Relaxed structures from a DFT study of SiH3N(CH3)2 adsorbed on Si-terminated CoSi2(111) precovered with 3.6 N(CH3)2 per nm²

They can include metastable forms and reference structures, such as a clean host or a free molecule. Learned potentials proposed many of the starting structures, and made any amorphous part.

A slab (C10Co36H33N5Si73), relaxed in rev-vdW-DF2 with the first 54 atoms held:
157
Lattice="11.3475 0 0 -5.6737 9.8272 0 0 0 30" pbc="T T F"
Si 0 2.184 6
Si 3.783 2.184 6
Si 7.565 2.184 6
Si -1.891 5.46 6
Si 1.891 5.46 6
Si 5.674 5.46 6
Si -3.782 8.735 6
Si 0 8.735 6
Si 3.783 8.735 6
Co 1.891 1.092 6.772
Co 5.674 1.092 6.772
Co 9.456 1.092 6.772
Co 0 4.368 6.772
Co 3.783 4.368 6.772
Co 7.565 4.368 6.772
Co -1.891 7.643 6.772
Co 1.891 7.643 6.772
Co 5.674 7.643 6.772
Si 0 0 7.544
Si 3.783 0 7.544
Si 7.565 0 7.544
Si -1.891 3.276 7.544
Si 1.891 3.276 7.544
Si 5.674 3.276 7.544
Si -3.783 6.552 7.544
Si 0 6.552 7.544
Si 3.783 6.552 7.544
Si 1.891 1.092 9.088
Si 5.674 1.092 9.088
Si 9.456 1.092 9.088
Si 0 4.368 9.088
Si 3.783 4.368 9.088
Si 7.565 4.368 9.088
Si -1.891 7.643 9.088
Si 1.891 7.643 9.088
Si 5.674 7.643 9.088
Co 0 0 9.861
Co 3.783 0 9.861
Co 7.565 0 9.861
Co -1.891 3.276 9.861
Co 1.891 3.276 9.861
Co 5.674 3.276 9.861
Co -3.783 6.552 9.861
Co 0 6.552 9.861
Co 3.783 6.552 9.861
Si 0 2.184 10.633
Si 3.783 2.184 10.633
Si 7.565 2.184 10.633
Si -1.891 5.46 10.633
Si 1.891 5.46 10.633
Si 5.674 5.46 10.633
Si -3.782 8.735 10.633
Si 0 8.735 10.633
Si 3.783 8.735 10.633
Si 0.005 0.01 12.181
Si 1.891 3.256 12.187
Si 5.694 3.273 12.188
Si 9.45 3.251 12.185
Si -3.764 6.533 12.174
Si 0.012 6.563 12.174
Si 3.782 6.554 12.188
Si -1.892 9.815 12.176
Si 1.927 9.817 12.182
Co 3.805 2.168 12.93
Co -1.857 5.437 12.936
Co 1.876 5.443 12.942
Co 5.682 5.473 12.944
Co -3.793 8.714 12.927
Co 0.017 8.762 12.934
Co -0.017 2.188 12.986
Co 7.571 2.151 12.975
Co 3.819 8.741 12.976
Si -1.879 7.638 13.644
Si 1.894 1.079 13.663
Si 3.784 4.365 13.664
Si 7.577 4.361 13.66
Si 1.898 7.644 13.666
Si 5.674 1.099 13.76
Si 9.454 1.085 13.79
Si 0.009 4.357 13.772
Si 5.684 7.644 13.761
Si 3.789 2.163 15.218
Si -1.829 5.452 15.22
Si 1.84 5.466 15.237
Si 5.675 5.497 15.231
Si -3.769 8.689 15.206
Si -0.002 8.797 15.214
Si 7.548 2.128 15.276
Si -0.019 2.201 15.284
Si 3.853 8.73 15.272
Co 1.867 1.074 15.949
Co 7.558 4.372 15.941
Co -1.865 7.634 15.926
Co 1.884 7.669 15.949
Co 3.758 4.376 15.955
Co 5.627 1.11 16.203
Co 9.42 1.081 16.199
Co -0.002 4.355 16.23
Co 5.697 7.653 16.191
Si 1.948 3.213 16.617
Si 9.375 3.305 16.573
Si 5.629 3.354 16.567
Si -3.689 6.506 16.638
Si 3.714 6.537 16.562
Si -1.977 9.801 16.58
Si 0.053 0.022 16.689
Si 0.009 6.659 16.678
Si 1.869 9.767 16.706
N 6.52 0.548 18.091
N 10.382 0.539 18.108
N 0.005 5.5 18.09
N 6.706 7.086 18.079
H 5.618 5.281 18.332
H 0.065 2.372 18.403
H 7.581 2.37 18.364
H -2.103 5.518 18.361
H 2.114 5.466 18.359
H -0.207 8.549 18.375
H 3.766 8.477 18.352
H -3.56 8.901 18.353
C 6.935 1.684 18.927
C 1.192 5.396 18.948
C 6.036 6.098 18.932
C -4.027 8.103 18.944
C 4.039 9.361 18.942
C -0.51 1.632 18.975
C -1.181 5.449 18.954
C 0.156 9.408 18.954
H 6.042 2.223 19.279
H 4.967 0.069 19.438
H 2.7 1.761 19.437
H 9.968 2.13 19.438
H 3.134 9.785 19.399
H 4.01 3.809 19.519
H 1.184 4.428 19.478
H -1.197 4.499 19.515
H 5.217 6.578 19.495
H -3.247 7.644 19.582
H -4.787 8.546 19.606
H 6.756 5.669 19.657
H 1.191 6.207 19.702
H -1.159 6.283 19.681
H 0.843 9.044 19.744
H 0.128 1.228 19.783
H 7.482 1.328 19.821
H 4.702 9.044 19.767
C 2.799 1.67 20.536
C 4.124 3.699 20.613
H 2.794 0.598 20.789
H 5.105 4.106 20.9
H 1.899 2.133 20.994
N 4.032 2.296 20.987
H 3.341 4.322 21.096
H 4.878 0.218 22.306
Si 4.853 1.709 22.387
H 6.237 2.272 22.369
H 4.23 2.082 23.704

A slab (C10Co36H33N5Si73), relaxed in rev-vdW-DF2 with the first 54 atoms held:
157
Lattice="11.3475 0 0 -5.6737 9.8272 0 0 0 30" pbc="T T F"
Si 0 2.184 6
Si 3.783 2.184 6
Si 7.565 2.184 6
Si -1.891 5.46 6
Si 1.891 5.46 6
Si 5.674 5.46 6
Si -3.782 8.735 6
Si 0 8.735 6
Si 3.783 8.735 6
Co 1.891 1.092 6.772
Co 5.674 1.092 6.772
Co 9.456 1.092 6.772
Co 0 4.368 6.772
Co 3.783 4.368 6.772
Co 7.565 4.368 6.772
Co -1.891 7.643 6.772
Co 1.891 7.643 6.772
Co 5.674 7.643 6.772
Si 0 0 7.544
Si 3.783 0 7.544
Si 7.565 0 7.544
Si -1.891 3.276 7.544
Si 1.891 3.276 7.544
Si 5.674 3.276 7.544
Si -3.783 6.552 7.544
Si 0 6.552 7.544
Si 3.783 6.552 7.544
Si 1.891 1.092 9.088
Si 5.674 1.092 9.088
Si 9.456 1.092 9.088
Si 0 4.368 9.088
Si 3.783 4.368 9.088
Si 7.565 4.368 9.088
Si -1.891 7.643 9.088
Si 1.891 7.643 9.088
Si 5.674 7.643 9.088
Co 0 0 9.861
Co 3.783 0 9.861
Co 7.565 0 9.861
Co -1.891 3.276 9.861
Co 1.891 3.276 9.861
Co 5.674 3.276 9.861
Co -3.783 6.552 9.861
Co 0 6.552 9.861
Co 3.783 6.552 9.861
Si 0 2.184 10.633
Si 3.783 2.184 10.633
Si 7.565 2.184 10.633
Si -1.891 5.46 10.633
Si 1.891 5.46 10.633
Si 5.674 5.46 10.633
Si -3.782 8.735 10.633
Si 0 8.735 10.633
Si 3.783 8.735 10.633
Si 0.017 0.009 12.187
Si 3.793 0.007 12.176
Si -1.873 3.293 12.185
Si 1.884 3.266 12.18
Si 5.699 3.269 12.174
Si -3.77 6.534 12.188
Si 0.026 6.526 12.182
Si 3.779 6.55 12.188
Si 1.886 9.812 12.174
Co 3.795 2.205 12.928
Co 7.601 2.166 12.936
Co 5.666 5.446 12.944
Co -3.757 8.723 12.93
Co -0.015 8.708 12.935
Co 3.788 8.756 12.941
Co -0.013 2.195 12.985
Co 1.904 5.425 12.977
Co -1.859 5.47 12.976
Si 5.684 1.085 13.645
Si 1.904 1.095 13.66
Si 7.577 4.36 13.659
Si 1.893 7.637 13.664
Si 5.677 7.644 13.663
Si 9.469 1.089 13.772
Si 0.005 4.371 13.79
Si 3.787 4.359 13.762
Si -1.897 7.639 13.76
Si 7.602 2.136 15.221
Si 3.828 2.198 15.207
Si 5.643 5.441 15.231
Si -3.76 8.739 15.218
Si -0.056 8.708 15.215
Si 3.75 8.775 15.236
Si -0.026 2.19 15.284
Si 1.93 5.399 15.274
Si -1.849 5.5 15.278
Co 1.894 1.121 15.943
Co 5.693 1.078 15.927
Co 7.56 4.373 15.94
Co 1.863 7.636 15.946
Co 5.653 7.66 15.954
Co 9.463 1.098 16.231
Co 3.787 4.346 16.193
Co -0.008 4.398 16.201
Co -1.928 7.675 16.204
Si 3.761 0.089 16.582
Si 5.761 3.224 16.639
Si 9.39 3.33 16.576
Si 3.759 6.619 16.561
Si 7.475 6.552 16.567
Si -5.594 9.81 16.611
Si 1.902 3.216 16.688
Si 0.042 6.596 16.705
Si 1.799 9.766 16.673
N 8.466 0.514 18.09
N 0.948 3.82 18.114
N 4.79 3.768 18.082
N -0.991 7.178 18.093
H 5.802 5.62 18.341
H 3.768 1.919 18.358
H -0.13 2.013 18.394
H 7.404 2.335 18.36
H -2.023 5.34 18.372
H 2.095 5.592 18.363
H 3.881 8.534 18.36
H 0.047 9.014 18.374
C 4.221 2.726 18.949
C 5.311 4.842 18.938
C -1.771 6.253 18.927
C 7.92 1.569 18.953
C 0.248 2.862 18.978
C 1.472 4.906 18.951
C -0.487 8.253 18.958
C 3.456 9.354 18.951
H -2.7 6.745 19.255
H -3.622 9.622 19.264
H 0.645 5.467 19.409
H 9.942 0.015 19.514
H 8.736 2.054 19.516
H -0.6 3.36 19.48
H 4.485 5.304 19.507
H -1.332 8.73 19.48
H 5.012 2.286 19.586
H 3.457 3.159 19.612
H -4.68 8.247 19.64
H 7.205 1.136 19.679
H 6.047 4.436 19.659
H 0.201 7.836 19.72
H 2.733 8.931 19.675
H 0.938 2.479 19.755
H 2.082 4.495 19.777
H -1.203 5.977 19.836
C -4.198 9.136 20.075
H 0.677 0.018 20.381
H 3.655 0.582 20.961
N -3.328 8.773 21.184
H 7.192 6.304 21.302
C 3.052 0.086 21.744
H 2.366 0.852 22.164
Si -3.746 7.431 22.191
H -1.938 9.591 22.544
H -2.542 7.073 22.997
H 6.469 7.684 23.149

A slab (C10Co36H33N5Si73), relaxed in rev-vdW-DF2 with the first 54 atoms held:
157
Lattice="11.3475 0 0 -5.6737 9.8272 0 0 0 30" pbc="T T F"
Si 0 2.184 6
Si 3.783 2.184 6
Si 7.565 2.184 6
Si -1.891 5.46 6
Si 1.891 5.46 6
Si 5.674 5.46 6
Si -3.782 8.735 6
Si 0 8.735 6
Si 3.783 8.735 6
Co 1.891 1.092 6.772
Co 5.674 1.092 6.772
Co 9.456 1.092 6.772
Co 0 4.368 6.772
Co 3.783 4.368 6.772
Co 7.565 4.368 6.772
Co -1.891 7.643 6.772
Co 1.891 7.643 6.772
Co 5.674 7.643 6.772
Si 0 0 7.544
Si 3.783 0 7.544
Si 7.565 0 7.544
Si -1.891 3.276 7.544
Si 1.891 3.276 7.544
Si 5.674 3.276 7.544
Si -3.783 6.552 7.544
Si 0 6.552 7.544
Si 3.783 6.552 7.544
Si 1.891 1.092 9.088
Si 5.674 1.092 9.088
Si 9.456 1.092 9.088
Si 0 4.368 9.088
Si 3.783 4.368 9.088
Si 7.565 4.368 9.088
Si -1.891 7.643 9.088
Si 1.891 7.643 9.088
Si 5.674 7.643 9.088
Co 0 0 9.861
Co 3.783 0 9.861
Co 7.565 0 9.861
Co -1.891 3.276 9.861
Co 1.891 3.276 9.861
Co 5.674 3.276 9.861
Co -3.783 6.552 9.861
Co 0 6.552 9.861
Co 3.783 6.552 9.861
Si 0 2.184 10.633
Si 3.783 2.184 10.633
Si 7.565 2.184 10.633
Si -1.891 5.46 10.633
Si 1.891 5.46 10.633
Si 5.674 5.46 10.633
Si -3.782 8.735 10.633
Si 0 8.735 10.633
Si 3.783 8.735 10.633
Si 3.806 0.003 12.19
Si -1.88 3.285 12.175
Si 1.893 3.288 12.187
Si 5.698 3.257 12.175
Si 0.023 6.545 12.184
Si 7.56 6.537 12.172
Si 3.783 6.564 12.183
Si -5.665 9.811 12.181
Si 1.883 9.802 12.184
Co -0.008 2.173 12.936
Co 3.797 2.207 12.942
Co 7.599 2.158 12.93
Co 5.656 5.434 12.929
Co -1.888 5.477 12.936
Co -3.752 8.716 12.936
Co 1.914 5.475 12.988
Co 0.004 8.708 12.985
Co 3.769 8.747 12.972
Si 1.898 1.089 13.648
Si 5.679 7.631 13.644
Si 5.682 1.089 13.678
Si -0.004 4.369 13.673
Si 7.564 4.361 13.655
Si 9.469 1.087 13.759
Si 3.777 4.366 13.768
Si -1.876 7.631 13.767
Si 1.895 7.651 13.789
Si -0.028 2.172 15.226
Si 3.802 2.229 15.235
Si 7.625 2.165 15.207
Si 5.628 5.41 15.214
Si -1.954 5.464 15.221
Si -3.732 8.688 15.217
Si 1.901 5.471 15.281
Si -0.019 8.694 15.293
Si 3.773 8.768 15.264
Co 1.888 1.08 15.926
Co 7.519 4.353 15.948
Co 5.686 7.645 15.915
Co 5.672 1.109 15.973
Co -0.025 4.383 15.963
Co 9.476 1.1 16.215
Co 3.765 4.379 16.224
Co -1.886 7.622 16.2
Co 1.908 7.675 16.213
Si 3.775 0.066 16.561
Si 7.513 0.093 16.62
Si 1.815 3.243 16.552
Si 9.408 3.347 16.615
Si 7.468 6.501 16.646
Si 3.856 6.612 16.567
Si -5.572 9.769 16.647
Si -0.018 6.489 16.704
Si 5.77 3.214 16.751
N 10.477 0.519 18.07
N 4.689 3.84 18.089
N -2.908 7.047 18.089
N 0.972 7.078 18.114
H 0.188 2.343 18.336
H 3.758 8.518 18.334
H -3.893 8.914 18.338
H 3.652 2.003 18.368
H -1.881 5.204 18.376
H 2.052 5.27 18.365
H 5.776 5.647 18.369
H -0.144 8.863 18.39
C -0.348 1.591 18.927
C 3.972 2.879 18.945
C -3.423 8.127 18.941
C 4.143 9.355 18.929
C 5.232 4.896 18.957
C -2.327 6.017 18.962
C 1.664 6.103 18.965
C 0.495 8.176 18.96
H 3.076 3.361 19.377
H 1.353 8.738 19.366
H 8.981 0.004 19.465
H -1.181 2.087 19.453
H 4.41 5.401 19.492
H 2.504 6.596 19.485
H -2.594 8.58 19.513
H 7.166 1.79 19.619
H -3.109 5.586 19.616
H -1.553 6.463 19.607
H 0.348 1.172 19.679
H 5.915 4.458 19.704
H 0.97 5.701 19.728
H -4.168 7.729 19.656
H 4.859 8.958 19.675
H 4.626 2.558 19.773
H -0.08 7.779 19.818
H 7.874 3.171 20.494
C 7.461 2.158 20.622
H 5.337 0.514 20.672
H 8.275 1.504 20.998
N 6.315 2.178 21.517
C 5.678 0.879 21.658
H 6.363 0.113 22.078
H 6.643 4.661 22.22
H 4.799 0.949 22.315
Si 6.222 3.346 22.788
H 4.809 3.387 23.264
H 7.097 3.066 23.978

A slab (C10Co36H33N5Si73), relaxed in rev-vdW-DF2 with the first 54 atoms held:
157
Lattice="11.3475 0 0 -5.6737 9.8272 0 0 0 30" pbc="T T F"
Si 0 2.184 6
Si 3.783 2.184 6
Si 7.565 2.184 6
Si -1.891 5.46 6
Si 1.891 5.46 6
Si 5.674 5.46 6
Si -3.782 8.735 6
Si 0 8.735 6
Si 3.783 8.735 6
Co 1.891 1.092 6.772
Co 5.674 1.092 6.772
Co 9.456 1.092 6.772
Co 0 4.368 6.772
Co 3.783 4.368 6.772
Co 7.565 4.368 6.772
Co -1.891 7.643 6.772
Co 1.891 7.643 6.772
Co 5.674 7.643 6.772
Si 0 0 7.544
Si 3.783 0 7.544
Si 7.565 0 7.544
Si -1.891 3.276 7.544
Si 1.891 3.276 7.544
Si 5.674 3.276 7.544
Si -3.783 6.552 7.544
Si 0 6.552 7.544
Si 3.783 6.552 7.544
Si 1.891 1.092 9.088
Si 5.674 1.092 9.088
Si 9.456 1.092 9.088
Si 0 4.368 9.088
Si 3.783 4.368 9.088
Si 7.565 4.368 9.088
Si -1.891 7.643 9.088
Si 1.891 7.643 9.088
Si 5.674 7.643 9.088
Co 0 0 9.861
Co 3.783 0 9.861
Co 7.565 0 9.861
Co -1.891 3.276 9.861
Co 1.891 3.276 9.861
Co 5.674 3.276 9.861
Co -3.783 6.552 9.861
Co 0 6.552 9.861
Co 3.783 6.552 9.861
Si 0 2.184 10.633
Si 3.783 2.184 10.633
Si 7.565 2.184 10.633
Si -1.891 5.46 10.633
Si 1.891 5.46 10.633
Si 5.674 5.46 10.633
Si -3.782 8.735 10.633
Si 0 8.735 10.633
Si 3.783 8.735 10.633
Si 3.796 0.015 12.181
Si 1.899 3.24 12.196
Si 5.673 3.238 12.197
Si 9.461 3.238 12.191
Si 0.023 6.544 12.182
Si 7.557 6.542 12.181
Si 3.791 6.55 12.178
Si -5.658 9.822 12.172
Si 1.902 9.82 12.172
Co -1.882 5.441 12.901
Co 1.921 5.431 12.94
Co 5.654 5.43 12.944
Co -3.766 8.747 12.928
Co 0.014 8.747 12.93
Co 3.799 8.752 12.931
Co 0.004 2.146 12.977
Co 7.568 2.145 12.977
Co 3.784 2.173 13.02
Si -1.88 7.643 13.646
Si 0.011 4.352 13.66
Si 7.567 4.353 13.657
Si 1.908 7.638 13.652
Si 5.682 7.642 13.656
Si 1.886 1.076 13.779
Si 5.673 1.077 13.78
Si 9.455 1.084 13.771
Si 3.783 4.35 13.786
Si -1.903 5.462 15.178
Si 1.91 5.464 15.232
Si 5.63 5.47 15.235
Si -3.76 8.712 15.208
Si 0.038 8.711 15.21
Si 3.814 8.761 15.203
Si -0.024 2.11 15.279
Si 3.767 2.14 15.321
Si 7.574 2.112 15.28
Co 7.543 4.355 15.948
Co -1.876 7.634 15.94
Co 1.924 7.633 15.941
Co 5.677 7.638 15.945
Co -0.015 4.353 15.951
Co 1.846 1.052 16.185
Co 5.635 1.057 16.183
Co 9.418 1.075 16.201
Co 3.759 4.341 16.237
Si 5.706 3.287 16.542
Si 1.801 3.279 16.56
Si -1.921 3.358 16.586
Si -3.77 6.539 16.574
Si -0.009 6.54 16.572
Si 3.797 6.653 16.686
Si -1.898 9.744 16.671
Si 1.888 9.742 16.687
Si 5.659 9.743 16.698
N 2.792 0.46 18.099
N 6.563 0.458 18.11
N 10.344 0.483 18.122
N 3.773 5.478 18.083
H 1.666 5.541 18.342
H 5.88 5.452 18.349
H 0.029 2.32 18.384
H 3.811 2.302 18.366
H 7.595 2.296 18.386
H -3.925 8.448 18.36
H -0.129 8.428 18.375
H 3.602 8.487 18.4
C 3.209 1.587 18.942
C 2.58 5.434 18.938
C 4.96 5.369 18.94
C -0.578 1.611 18.961
C 6.978 1.586 18.954
C -3.462 9.244 18.959
C 0.304 9.244 18.969
C 4.086 9.277 18.992
H -0.789 5.349 19.194
H 2.32 2.106 19.339
H 6.091 2.117 19.339
H -3.184 5.731 19.259
H 9.886 2.144 19.353
H 4.957 4.397 19.466
H 2.544 4.477 19.486
H -2.678 8.785 19.589
H 1.079 8.814 19.632
H 4.871 8.816 19.621
H -4.224 9.684 19.622
H -0.481 9.675 19.609
H 4.954 6.174 19.7
H 2.615 6.257 19.679
H 3.335 9.726 19.659
H 3.8 1.229 19.806
H 7.555 1.228 19.826
H 0.011 1.253 19.826
C -0.745 5.46 20.293
C -3.138 5.834 20.36
H 0.229 5.9 20.554
H -0.791 4.44 20.734
H 7.427 6.544 20.67
H 7.967 4.841 20.797
N -1.826 6.317 20.757
H -0.292 7.917 22.124
Si -1.627 7.251 22.194
H -2.726 8.261 22.238
H -1.677 6.475 23.482

A slab (C8Co36H24N4Si72), relaxed in rev-vdW-DF2 with the first 54 atoms held:
144
Lattice="11.3475 0 0 -5.6737 9.8272 0 0 0 30" pbc="T T F"
Si 0 2.184 6
Si 3.783 2.184 6
Si 7.565 2.184 6
Si -1.891 5.46 6
Si 1.891 5.46 6
Si 5.674 5.46 6
Si -3.782 8.735 6
Si 0 8.735 6
Si 3.783 8.735 6
Co 1.891 1.092 6.772
Co 5.674 1.092 6.772
Co 9.456 1.092 6.772
Co 0 4.368 6.772
Co 3.783 4.368 6.772
Co 7.565 4.368 6.772
Co -1.891 7.643 6.772
Co 1.891 7.643 6.772
Co 5.674 7.643 6.772
Si 0 0 7.544
Si 3.783 0 7.544
Si 7.565 0 7.544
Si -1.891 3.276 7.544
Si 1.891 3.276 7.544
Si 5.674 3.276 7.544
Si -3.783 6.552 7.544
Si 0 6.552 7.544
Si 3.783 6.552 7.544
Si 1.891 1.092 9.088
Si 5.674 1.092 9.088
Si 9.456 1.092 9.088
Si 0 4.368 9.088
Si 3.783 4.368 9.088
Si 7.565 4.368 9.088
Si -1.891 7.643 9.088
Si 1.891 7.643 9.088
Si 5.674 7.643 9.088
Co 0 0 9.861
Co 3.783 0 9.861
Co 7.565 0 9.861
Co -1.891 3.276 9.861
Co 1.891 3.276 9.861
Co 5.674 3.276 9.861
Co -3.783 6.552 9.861
Co 0 6.552 9.861
Co 3.783 6.552 9.861
Si 0 2.184 10.633
Si 3.783 2.184 10.633
Si 7.565 2.184 10.633
Si -1.891 5.46 10.633
Si 1.891 5.46 10.633
Si 5.674 5.46 10.633
Si -3.782 8.735 10.633
Si 0 8.735 10.633
Si 3.783 8.735 10.633
Si 0.005 0.01 12.181
Si 1.891 3.257 12.187
Si 5.695 3.273 12.188
Si 9.451 3.251 12.185
Si -3.763 6.533 12.174
Si 0.012 6.564 12.174
Si 3.782 6.556 12.188
Si -1.892 9.814 12.177
Si 1.926 9.817 12.182
Co 3.805 2.168 12.929
Co -1.857 5.437 12.937
Co 1.876 5.445 12.942
Co 5.682 5.473 12.943
Co -3.793 8.713 12.928
Co 0.017 8.762 12.935
Co -0.017 2.188 12.986
Co 7.572 2.15 12.976
Co 3.819 8.742 12.979
Si -1.879 7.637 13.647
Si 1.895 1.078 13.661
Si 3.784 4.365 13.661
Si 7.577 4.361 13.658
Si 1.898 7.646 13.669
Si 5.675 1.098 13.759
Si 9.455 1.086 13.793
Si 0.01 4.357 13.773
Si 5.684 7.644 13.762
Si 3.789 2.163 15.216
Si -1.829 5.45 15.222
Si 1.84 5.47 15.238
Si 5.675 5.498 15.229
Si -3.77 8.686 15.207
Si -0.003 8.796 15.215
Si 7.55 2.126 15.278
Si -0.018 2.202 15.286
Si 3.852 8.734 15.276
Co 1.868 1.073 15.945
Co 7.558 4.369 15.938
Co -1.867 7.632 15.93
Co 3.758 4.379 15.95
Co 1.883 7.674 15.954
Co 5.627 1.109 16.199
Co 9.422 1.084 16.208
Co 0.001 4.355 16.232
Co 5.696 7.652 16.194
Si 1.953 3.211 16.616
Si 9.374 3.306 16.576
Si 5.628 3.355 16.56
Si -3.692 6.501 16.64
Si 3.713 6.539 16.562
Si -1.979 9.801 16.578
Si 0.056 0.021 16.689
Si 0.009 6.658 16.682
Si 1.868 9.772 16.718
N 6.507 0.554 18.102
N 10.409 0.553 18.117
N 0.012 5.497 18.093
N 6.7 7.071 18.083
H 5.595 5.272 18.338
H 0.063 2.405 18.378
H 7.568 2.375 18.384
H -2.095 5.518 18.363
H 2.121 5.478 18.36
H 3.777 8.501 18.373
H -0.214 8.551 18.377
H -3.562 8.882 18.361
C 6.912 1.692 18.938
C 6.024 6.085 18.936
C -0.451 1.64 18.973
C -1.175 5.439 18.956
C 1.201 5.401 18.95
C -4.027 8.083 18.95
C 0.139 9.412 18.959
C 4.061 9.385 18.959
H 6.016 2.247 19.268
H 4.936 0.066 19.429
H 3.16 9.822 19.416
H 10.049 2.106 19.505
H 1.203 4.432 19.48
H -1.194 4.483 19.505
H 5.21 6.573 19.5
H -3.247 7.619 19.583
H -4.784 8.524 19.616
H 0.26 1.243 19.724
H 6.74 5.65 19.659
H 1.194 6.213 19.703
H -1.152 6.265 19.693
H 7.443 1.338 19.843
H 0.818 9.054 19.756
H 4.723 9.067 19.784
